Relaxed structures from a DFT study of interstitial H in amorphous Ga-Zn oxide (Ga:Zn = 1:2)

They can include metastable forms and reference structures, such as a clean host or a free molecule. Learned potentials proposed many of the starting structures, and made any amorphous part.

A periodic cell (Ga24HO84Zn48, charge -1), relaxed in HSE06:
157
Lattice="12.67 0 0 0 12.67 0 0 0 12.67" pbc="T T T"
O 2.031 2.005 -0.001
Ga 0.446 9.018 0.027
Zn 3.389 10.595 0.09
O 8.511 9.953 0.21
O 7.19 12.17 0.475
O 11.811 10.264 0.553
Zn 5.799 0.772 0.704
O 4.17 12.265 0.725
Zn 7.063 5.881 0.784
Zn 10.192 9.285 1.047
O 11.998 0.891 1.129
Zn 8.96 3.774 1.054
Ga 10.136 0.652 1.181
Zn 4.194 6.029 1.204
Zn 0.976 6.044 1.264
Ga 10.263 6.264 1.266
Zn 7.147 10.57 1.425
O 1.054 8.015 1.516
O 9.044 2.021 1.709
Zn 12.125 11.693 1.897
O 8.709 5.552 1.995
O 2.951 10.17 1.956
O 2.631 5.455 2.133
O 11.872 5.804 2.162
O 5.938 6.151 2.387
O 6.146 1.236 2.518
Zn 5.17 8.078 2.53
Zn 4.364 11.357 2.518
O 10.19 11.984 2.471
O 10.328 8.004 2.582
O 5.933 10.007 2.702
Ga 2.118 8.856 2.833
Ga 7.749 1.883 3.052
O 0.651 11.459 3.298
Zn 12.097 7.538 3.366
Zn 7.352 5.343 3.47
Zn 12.029 4.501 3.616
Ga 2.789 4.616 3.691
O 3.619 8.173 3.744
Zn 4.897 1.686 3.861
O 7.259 3.441 3.871
Zn 1.952 12.629 3.883
O 3.834 12.572 3.92
O 3.637 3.065 4.024
Zn 9.205 8.073 4.082
O 0.752 8.778 4.109
O 8.586 0.895 4.345
O 1.097 4.034 4.344
Ga 9.869 11.981 4.305
O 10.556 3.771 4.511
Zn 6.802 10.018 4.479
O 7.393 8.166 4.63
Ga 0.086 10.42 4.71
O 10.956 10.385 4.775
O 12.053 6.301 4.99
O 8.51 10.866 4.992
Zn 10.188 2.082 5.196
O 1.28 0.987 5.339
Zn 2.21 2.592 5.316
O 8.159 5.645 5.32
O 2.984 5.682 5.252
Ga 3.69 7.447 5.398
O 10.822 0.347 5.553
Zn 10.108 5.294 5.563
Zn 1.015 5.473 5.731
Zn 4.434 12.165 5.739
O 5.621 1.2 5.779
Zn 7.531 3.784 5.755
O 5.64 10.698 5.839
O 5.341 6.826 5.932
O 9.887 8.085 5.922
Zn 7.603 0.894 6.022
Ga 7.167 7.075 6.13
Ga 9.597 9.897 6.184
O 1.049 10.933 6.196
Zn 11.622 7.472 6.512
Zn 4.616 5.142 6.6
O 8.779 2.55 6.654
O 2.746 8.051 6.817
O 5.979 3.817 6.924
Ga 1.462 12.658 6.856
O 3.212 2.86 6.964
Ga 4.916 2.218 7.145
O 3.262 12.527 7.232
Ga 6.647 10.838 7.333
Zn 11.17 12.452 7.345
O 10.674 5.774 7.386
Zn 1.688 9.54 7.357
O 8.032 9.61 7.445
O 7.629 12.406 7.532
O 10.571 10.602 7.616
O 0.935 5.17 7.668
O 0.048 8.409 7.762
O 7.434 6.737 7.929
Zn 2.216 6.777 8.148
O 0.217 0.309 8.156
O 3.722 5.519 8.235
Ga 9.639 2.638 8.299
O 11.424 3.11 8.315
Zn 2.457 3.907 8.337
Ga 11.92 4.86 8.412
Zn 9.273 6.559 8.416
H 4.958 7.33 8.593
Ga 11.556 9.454 8.71
O 10.032 0.861 8.766
O 5.642 2.014 8.821
Zn 6.682 3.737 8.818
O 5.551 10.81 8.769
Zn 3.772 11.604 8.856
Ga 8.696 9.46 9.148
O 2.382 10.203 9.093
Ga 8.492 12.602 9.119
O 10.154 8.307 9.235
O 8.509 3.485 9.435
Zn 12.178 1.519 9.476
O 5.137 7.51 9.524
Ga 6.873 6.723 9.946
Zn 5.646 9.442 10.025
O 5.878 5.008 10.075
Ga 3.955 5.476 10.15
O 11.832 5.572 10.093
O 2.521 6.948 10.135
O 8.928 11.044 10.078
O 2.759 4.008 10.172
O 7.436 8.683 10.201
O 12.043 10.348 10.155
Ga 5.613 0.956 10.312
O 8.707 6.26 10.284
Zn 1.151 11.131 10.28
O 4.039 0.021 10.431
O 7.354 0.335 10.511
Zn 2.825 8.834 10.491
Zn 0.886 6.324 10.913
Zn 10.728 7.16 10.877
O 12.121 2.46 11.135
Zn 8.775 4.519 11.084
O 0.352 12.608 11.191
O 4.457 9.422 11.524
Zn 11.381 11.504 11.517
O 12.469 7.736 11.614
Zn 11.868 4.25 11.671
Zn 5.681 3.85 11.812
O 1.793 9.921 11.838
Ga 8.294 11.748 11.774
O 5.272 1.954 11.882
O 6.607 7.073 12.003
Zn 8.156 8.237 11.993
Zn 3.397 0.855 12.063
Zn 2.433 3.802 12.064
O 4.117 5.024 12.168
O 9.908 12.545 12.195
Ga 0.342 1.377 12.324
O 0.898 4.987 12.352
O 7.439 4.175 12.523
O 10.244 4.738 12.581
O 9.888 7.562 12.645
Zn 4.982 8.003 12.665
